Relaxed point defects in ZrTiNi2Ge2 (P-4m2)

Each is one defect in a periodic cell, named by the atoms that it adds and removes. Nearby atoms may have rearranged, and its site needn't be the most stable one. Unless it was free, the lattice is the bulk crystal's, which may come from another functional.

Ni in place of one Zr atom (Ge36Ni37Ti18Zr17, charge -4), relaxed in r2SCAN:
108
Lattice="-4.062 -12.1861 0 -8.124 8.124 -5.7457 4.062 4.062 -11.4914" pbc="T T T"
Ni -4.067 6.086 -15.726
Ni -4.043 10.109 -15.706
Ti -6.105 -2.028 -14.386
Ge -8.114 0 -14.397
Ge -4.056 0.002 -14.361
Ti -6.102 2.027 -14.388
Ti -2.029 2.034 -14.355
Ge -4.067 4.06 -14.358
Ti -6.099 6.099 -14.363
Ti -2.036 6.095 -14.358
Ge -4.073 8.131 -14.36
Ge -0.003 8.123 -14.36
Ni -2.029 -4.045 -12.999
Ni -6.083 -0.002 -12.989
Ni -2.025 0.002 -12.985
Ni -6.097 4.071 -12.99
Ni -2.034 4.061 -12.985
Ni -6.099 8.123 -12.988
Ni -2.034 8.114 -12.988
Ge -2.005 -6.112 -11.498
Zr -4.052 -4.075 -11.488
Zr 0.005 -4.071 -11.486
Ge -6.09 -2.039 -11.494
Ge -2.022 -2.028 -11.484
Ge 2.029 -2.03 -11.488
Zr -8.13 -0.005 -11.512
Zr -4.063 0 -11.493
Zr 0.013 0.016 -11.482
Ge -6.1 2.029 -11.496
Ge -2.033 2.037 -11.48
Ge 2.057 2.054 -11.496
Zr -4.067 4.065 -11.489
Zr 0.041 4.063 -11.471
Ge -6.104 6.098 -11.479
Ge -2.034 6.088 -11.483
Zr -4.071 8.126 -11.492
Ni 2.973 4.063 -10.732
Ni -4.111 -6.079 -9.971
Ni 0.023 -6.049 -9.964
Ni -8.125 -2.033 -9.99
Ni -4.065 -2.03 -9.984
Ni -0.001 -2.027 -9.978
Ni -8.129 2.024 -9.996
Ni -4.076 2.029 -9.983
Ni -0.05 2.019 -9.968
Ni -4.073 6.093 -9.986
Ti -2.022 -6.131 -8.664
Ti 2.038 2.069 -8.657
Ge -8.144 -4.06 -8.614
Ge -4.068 -4.064 -8.616
Ge -0.01 -4.07 -8.617
Ti -10.182 -2.054 -8.59
Ti -6.107 -2.034 -8.62
Ti -2.033 -2.034 -8.618
Ge -8.138 -0.008 -8.625
Ge -4.074 -0.004 -8.613
Ge -0.007 0.005 -8.6
Ti -6.108 2.029 -8.62
Ti -2.047 2.033 -8.606
Ge -8.13 4.059 -8.621
Ge -4.082 4.066 -8.61
Ge -0.024 4.062 -8.606
Ti -6.124 6.117 -8.586
Ti -2.053 6.098 -8.61
Ni -10.142 -4.065 -7.261
Ni -10.156 0.009 -7.252
Ni -6.101 4.046 -7.25
Ni -2.049 -8.123 -7.224
Ni -6.103 -4.058 -7.246
Ni -2.039 -4.06 -7.248
Ni -6.104 -0.005 -7.248
Ni -2.046 -0.003 -7.239
Ni -2.055 4.063 -7.235
Ge -2.04 -6.095 -5.753
Zr -4.076 -8.126 -5.741
Ge -6.111 -6.087 -5.739
Zr -8.157 -4.061 -5.744
Zr -4.07 -4.061 -5.749
Zr -0.008 -4.062 -5.75
Ge -10.239 -2.114 -5.746
Ge -6.11 -2.035 -5.743
Ge -2.038 -2.028 -5.737
Zr -8.148 -0.015 -5.746
Zr -4.075 0 -5.738
Zr -0.008 0.004 -5.725
Ge -6.115 2.026 -5.74
Ge -2.05 2.037 -5.73
Ge 2.019 2.03 -5.742
Zr -8.127 4.074 -5.739
Zr -4.095 4.079 -5.739
Ge -6.181 6.174 -5.744
Ni -0.005 -2.035 -4.25
Ni -8.117 -6.095 -4.234
Ni -4.068 -6.086 -4.244
Ni -8.114 -2.027 -4.235
Ni -4.074 -2.031 -4.245
Ni -4.081 2.029 -4.243
Ni -0.009 2.031 -4.244
Ge -4.065 -8.122 -2.871
Ti -6.093 -6.089 -2.869
Ti -2.034 -6.092 -2.878
Ge -4.061 -4.056 -2.869
Ti -2.021 -2.011 -2.859
Ge -4.065 0.001 -2.859
Ti -2.028 2.015 -2.855
Ge -0.004 -0.001 -2.774
Ni -2.062 0.001 -1.556
Ni -2.03 -4.078 -1.511

Ni in place of one Ge atom (Ge35Ni37Ti18Zr18, charge -3, atomic moments summing to 0.8 μB), loosely relaxed in r2SCAN:
108
Lattice="-4.062 -12.1861 0 -8.124 8.124 -5.7457 4.062 4.062 -11.4914" pbc="T T T"
Ni -4.067 6.075 -15.743
Ni -4.048 10.171 -15.739
Ge -4.06 -4.058 -14.362
Ti -6.091 -2.015 -14.377
Ge -8.13 0.004 -14.356
Ge -4.046 -0.008 -14.352
Ti -6.09 2.028 -14.449
Ge -4.049 4.058 -14.361
Ti -6.087 6.077 -14.381
Ti -2.034 6.092 -14.371
Ge -4.06 8.124 -14.373
Ti -1.998 2.026 -14.332
Ni -2.028 -4.067 -12.986
Ni -6.089 -0.017 -12.991
Ni -2.009 -0.014 -12.969
Ni -6.087 4.071 -12.999
Ni -2.011 4.069 -12.981
Ni -6.088 8.122 -12.999
Ni -2.031 8.126 -13
Ge -2.03 -6.086 -11.467
Zr -4.061 -4.059 -11.49
Zr 0.07 -4.143 -11.496
Ge -1.998 -2.056 -11.481
Ge -10.16 -2.03 -11.456
Ge -6.093 -2.034 -11.486
Zr -8.124 -0.003 -11.494
Zr -4.055 -0.011 -11.494
Zr 0.024 0.005 -11.483
Ge -6.088 2.024 -11.52
Ge -2.019 2.027 -11.476
Ge 2.074 2.071 -11.483
Zr -4.058 4.051 -11.503
Zr 0.016 4.068 -11.484
Ge -6.087 6.092 -11.503
Ge -2.031 6.094 -11.491
Zr -4.061 8.127 -11.493
Ni -4.082 -6.09 -9.98
Ni -8.117 -2.034 -9.985
Ni -4.065 -2.033 -9.98
Ni 0.011 -2.038 -9.99
Ni -8.114 2.037 -10.005
Ni -4.056 2.02 -9.988
Ni 0.008 2.034 -9.977
Ni -4.051 6.077 -10.005
Ni -0.086 -6.079 -9.9
Ti -6.103 -6.087 -8.61
Ti -2.064 -6.085 -8.588
Ge -8.123 -4.073 -8.627
Ge -4.078 -4.056 -8.61
Ge -0.009 -4.057 -8.612
Ti -6.117 -2.032 -8.602
Ti -2.027 -2.031 -8.62
Ge -8.131 0.007 -8.626
Ge -4.071 -0.007 -8.612
Ge 0.005 -0.005 -8.616
Ti -6.097 2.017 -8.624
Ti -2.03 2.03 -8.615
Ti 2.044 2.036 -8.617
Ge -4.063 4.049 -8.623
Ge -8.121 4.061 -8.625
Ge -0.009 4.062 -8.608
Ti -6.087 6.064 -8.643
Ti -10.154 -2.031 -8.51
Ni -10.14 -4.153 -7.327
Ni -10.169 0.09 -7.327
Ni -6.094 4.037 -7.253
Ni -2.044 -8.133 -7.232
Ni -6.105 -4.056 -7.241
Ni -2.047 -4.047 -7.234
Ni -6.108 -0.012 -7.241
Ni -2.031 0.004 -7.248
Ni -2.041 4.058 -7.245
Zr 0.003 -4.062 -5.76
Zr -8.196 -3.98 -5.751
Zr -8.222 -0.113 -5.755
Ge -10.152 2.028 -5.758
Ge -6.093 6.093 -5.758
Zr -4.077 -8.118 -5.736
Ge -6.13 -6.068 -5.742
Ge -2.039 -6.089 -5.741
Zr -4.077 -4.05 -5.742
Zr -12.085 -3.947 -5.75
Ni -10.151 -2.032 -5.716
Ge -6.096 -2.03 -5.722
Ge -2.032 -2.024 -5.741
Zr -4.069 0.001 -5.744
Zr 0.005 0.005 -5.745
Ge -6.13 1.992 -5.744
Ge -2.037 2.03 -5.735
Zr -8.119 4.062 -5.743
Zr -4.076 4.057 -5.743
Ni -4.077 -6.078 -4.251
Ni 0 -2.036 -4.258
Ni -8.133 -6.09 -4.247
Ni -8.035 -2.047 -4.157
Ni -4.04 -2.022 -4.232
Ni -4.06 2.029 -4.235
Ni -0.008 2.032 -4.237
Ge -4.07 -8.11 -2.875
Ti -6.099 -6.093 -2.869
Ti -2.034 -6.063 -2.895
Ge -4.054 -4.056 -2.865
Ti -2.015 -2.015 -2.866
Ge -4.044 0.008 -2.862
Ge 0.007 -0.004 -2.877
Ti -2.012 2.036 -2.856
Ni -2.019 -4.04 -1.501
Ni -2.008 0.016 -1.489
